Relaxed crystal structures

Hf2CuB3 (P-3m1), relaxed in r2SCAN:
{"group": "P-3m1", "cell": {"a": 3.138, "c": 16.159}, "sites": [["Hf", "2c", 0, 0, 0.1081], ["Hf", "2c", 0, 0, 0.3211], ["B", "2d", "1/3", "2/3", -0.0002], ["B", "2d", "1/3", "2/3", 0.2154], ["B", "2d", "1/3", "2/3", 0.7837], ["Cu", "2d", "1/3", "2/3", 0.45]]}

Sc2InB3 (P-3m1), relaxed in r2SCAN:
{"group": "P-3m1", "cell": {"a": 3.185, "c": 18.105}, "sites": [["Sc", "2c", 0, 0, 0.0963], ["Sc", "2c", 0, 0, 0.2863], ["B", "2d", "1/3", "2/3", 0], ["B", "2d", "1/3", "2/3", 0.1951], ["B", "2d", "1/3", "2/3", 0.8044], ["In", "2d", "1/3", "2/3", 0.4283]]}

Sc2InB3 (R-3m), relaxed in r2SCAN:
{"group": "R-3m", "cell": {"a": 3.182, "c": 56.909}, "sites": [["Sc", "6c", 0, 0, 0.0306], ["Sc", "6c", 0, 0, 0.0907], ["In", "6c", 0, 0, 0.1435], ["B", "6c", 0, 0, 0.3333], ["B", "6c", 0, 0, 0.3955], ["B", "6c", 0, 0, 0.2712]]}

Sc3HfHgB7 (P-3m1), relaxed in r2SCAN:
{"group": "P-3m1", "cell": {"a": 3.154, "c": 31.871}, "sites": [["Sc", "2c", 0, 0, 0.0552], ["Hf", "2c", 0, 0, 0.1654], ["Sc", "2c", 0, 0, 0.2748], ["Sc", "2c", 0, 0, 0.3833], ["B", "2d", "1/3", "2/3", 0], ["B", "2d", "1/3", "2/3", 0.1106], ["B", "2d", "1/3", "2/3", 0.8894], ["B", "2d", "1/3", "2/3", 0.2198], ["B", "2d", "1/3", "2/3", 0.7803], ["B", "2d", "1/3", "2/3", 0.3308], ["B", "2d", "1/3", "2/3", 0.6689], ["Hg", "2d", "1/3", "2/3", 0.4595]]}

LiSc2Hf4Hg2B12 (P-3m1), relaxed in r2SCAN:
{"group": "P-3m1", "cell": {"a": 3.146, "c": 28.227}, "sites": [["Li", "1a", 0, 0, 0], ["Hf", "2c", 0, 0, 0.1229], ["Hf", "2c", 0, 0, 0.2462], ["Sc", "2c", 0, 0, 0.3678], ["B", "2d", "1/3", "2/3", 0.0635], ["B", "2d", "1/3", "2/3", 0.9365], ["B", "2d", "1/3", "2/3", 0.1845], ["B", "2d", "1/3", "2/3", 0.8154], ["B", "2d", "1/3", "2/3", 0.3081], ["B", "2d", "1/3", "2/3", 0.6915], ["Hg", "2d", "1/3", "2/3", 0.4542]]}

Hf3HgB5H (P-3m1), relaxed in r2SCAN:
{"group": "P-3m1", "cell": {"a": 3.145, "c": 26.166}, "sites": [["Hf", "2c", 0, 0, 0.0664], ["Hf", "2c", 0, 0, 0.1992], ["Hf", "2c", 0, 0, 0.331], ["B", "2d", "1/3", "2/3", 0.0001], ["B", "2d", "1/3", "2/3", 0.1329], ["B", "2d", "1/3", "2/3", 0.8673], ["B", "2d", "1/3", "2/3", 0.2668], ["B", "2d", "1/3", "2/3", 0.735], ["H", "2d", "1/3", "2/3", 0.6349], ["Hg", "2d", "1/3", "2/3", 0.4454]]}

Sc5Hf2Cd2B12 (P-3m1), relaxed in r2SCAN:
{"group": "P-3m1", "cell": {"a": 3.146, "c": 28.588}, "sites": [["Sc", "1a", 0, 0, 0], ["Sc", "2c", 0, 0, 0.1234], ["Hf", "2c", 0, 0, 0.2462], ["Sc", "2c", 0, 0, 0.3664], ["B", "2d", "1/3", "2/3", 0.0617], ["B", "2d", "1/3", "2/3", 0.9384], ["B", "2d", "1/3", "2/3", 0.1851], ["B", "2d", "1/3", "2/3", 0.815], ["B", "2d", "1/3", "2/3", 0.3073], ["B", "2d", "1/3", "2/3", 0.6926], ["Cd", "2d", "1/3", "2/3", 0.456]]}

Hf3CuHgB5 (P-3m1), relaxed in r2SCAN:
{"group": "P-3m1", "cell": {"a": 3.14, "c": 28.363}, "sites": [["Hf", "2c", 0, 0, 0.0612], ["Hf", "2c", 0, 0, 0.184], ["Hf", "2c", 0, 0, 0.3056], ["B", "2d", "1/3", "2/3", 0], ["B", "2d", "1/3", "2/3", 0.1225], ["B", "2d", "1/3", "2/3", 0.8773], ["B", "2d", "1/3", "2/3", 0.2452], ["B", "2d", "1/3", "2/3", 0.7541], ["Cu", "2d", "1/3", "2/3", 0.3797], ["Hg", "2d", "1/3", "2/3", 0.5475]]}

Sc3HfHgB7 (P-3), relaxed in r2SCAN:
{"group": "P-3", "cell": {"a": 5.465, "c": 31.808}, "sites": [["Hf", "2d", "1/3", "2/3", 0.0551], ["Sc", "2c", 0, 0, 0.0553], ["Sc", "2d", "1/3", "2/3", 0.9451], ["Hf", "2c", 0, 0, 0.1651], ["Sc", "2d", "1/3", "2/3", 0.1649], ["Sc", "2d", "1/3", "2/3", 0.8347], ["Hf", "2d", "1/3", "2/3", 0.7252], ["Sc", "2c", 0, 0, 0.2745], ["Sc", "2d", "1/3", "2/3", 0.2747], ["Sc", "2c", 0, 0, 0.3832], ["Sc", "2d", "1/3", "2/3", 0.3831], ["Sc", "2d", "1/3", "2/3", 0.6169], ["B", "6g", 0.3337, 0, 0], ["B", "6g", 0.333, -0.0003, 0.1099], ["B", "6g", 0.3333, 0.0003, 0.8901], ["B", "6g", 0.3333, 0.0003, 0.2199], ["B", "6g", 0.333, -0.0004, 0.7801], ["B", "6g", 0.3341, 0.0008, 0.3302], ["B", "6g", 0.3333, -0.0007, 0.6695], ["Hg", "6g", 0.3331, -0.0002, 0.4595]]}

Sc15Hf6Hg4Cd2B36 (C2/m), relaxed in r2SCAN:
{"group": "C2/m", "cell": {"a": 5.456, "b": 9.454, "c": 28.464, "beta": 89.68}, "sites": [["Sc", "2a", 0, 0, 0], ["Sc", "4g", 0, 0.3333, 0], ["Sc", "4i", -0.0035, 0, 0.1238], ["Sc", "8j", -0.0036, 0.3334, 0.1238], ["Hf", "4i", -0.0071, 0, 0.2471], ["Hf", "8j", -0.0071, 0.3333, 0.2471], ["Sc", "4i", -0.0112, 0, 0.3677], ["Sc", "8j", -0.0104, 0.3329, 0.3677], ["B", "4i", 0.3315, 0, 0.0619], ["B", "8j", 0.3315, 0.3333, 0.0619], ["B", "4i", 0.6649, 0, 0.0619], ["B", "8j", 0.6649, 0.3333, 0.0619], ["B", "4i", 0.328, 0, 0.1858], ["B", "8j", 0.328, 0.3333, 0.1858], ["B", "4i", 0.6614, 0, 0.1858], ["B", "8j", 0.6613, 0.3333, 0.1858], ["B", "4i", 0.3244, 0, 0.3084], ["B", "8j", 0.3244, 0.3334, 0.3084], ["B", "4i", 0.6577, 0, 0.3087], ["B", "8j", 0.6579, 0.3334, 0.3087], ["Cd", "4i", 0.3172, 0, 0.4583], ["Hg", "8j", 0.3213, 0.3319, 0.4534]]}

Sc15Hf6Hg4Cd2B36 (C2/m), relaxed in r2SCANh:
{"group": "C2/m", "cell": {"a": 5.445, "b": 9.447, "c": 28.509, "beta": 89.58}, "sites": [["Sc", "2a", 0, 0, 0], ["Sc", "4g", 0, 0.3334, 0], ["Sc", "4i", -0.0047, 0, 0.1237], ["Sc", "8j", -0.0046, 0.3332, 0.1236], ["Hf", "4i", -0.0093, 0, 0.2464], ["Hf", "8j", -0.0093, 0.3333, 0.2464], ["Sc", "4i", -0.0151, 0, 0.3664], ["Sc", "8j", -0.0133, 0.332, 0.3663], ["B", "4i", 0.331, 0, 0.0617], ["B", "8j", 0.3309, 0.3333, 0.0617], ["B", "4i", 0.6644, 0, 0.0617], ["B", "8j", 0.6645, 0.3333, 0.0617], ["B", "4i", 0.3264, 0, 0.1853], ["B", "8j", 0.3264, 0.3333, 0.1852], ["B", "4i", 0.6597, 0, 0.1853], ["B", "8j", 0.6597, 0.3333, 0.1852], ["B", "4i", 0.3219, 0, 0.3077], ["B", "8j", 0.3216, 0.3334, 0.3076], ["B", "4i", 0.6548, 0, 0.3079], ["B", "8j", 0.6553, 0.3335, 0.3079], ["Cd", "4i", 0.3138, 0, 0.4578], ["Hg", "8j", 0.325, 0.3298, 0.4524]]}

Sc3HfHgB7 (P-31m), relaxed in r2SCAN:
{"group": "P-31m", "cell": {"a": 5.466, "c": 31.812}, "sites": [["Hf", "2e", 0, 0, 0.0551], ["Hf", "2e", 0, 0, 0.1651], ["Hf", "2e", 0, 0, 0.2745], ["Sc", "2e", 0, 0, 0.383], ["Sc", "4h", "1/3", "2/3", 0.055], ["Sc", "4h", "1/3", "2/3", 0.165], ["Sc", "4h", "1/3", "2/3", 0.2747], ["Sc", "4h", "1/3", "2/3", 0.383], ["B", "6k", 0.3325, 0, 0], ["B", "6k", 0.3326, 0, 0.1098], ["B", "6k", 0.3326, 0, 0.8902], ["B", "6k", 0.3326, 0, 0.2199], ["B", "6k", 0.3326, 0, 0.7802], ["B", "6k", 0.3325, 0, 0.3301], ["B", "6k", 0.3326, 0, 0.6696], ["Hg", "6k", 0.334, 0, 0.4595]]}
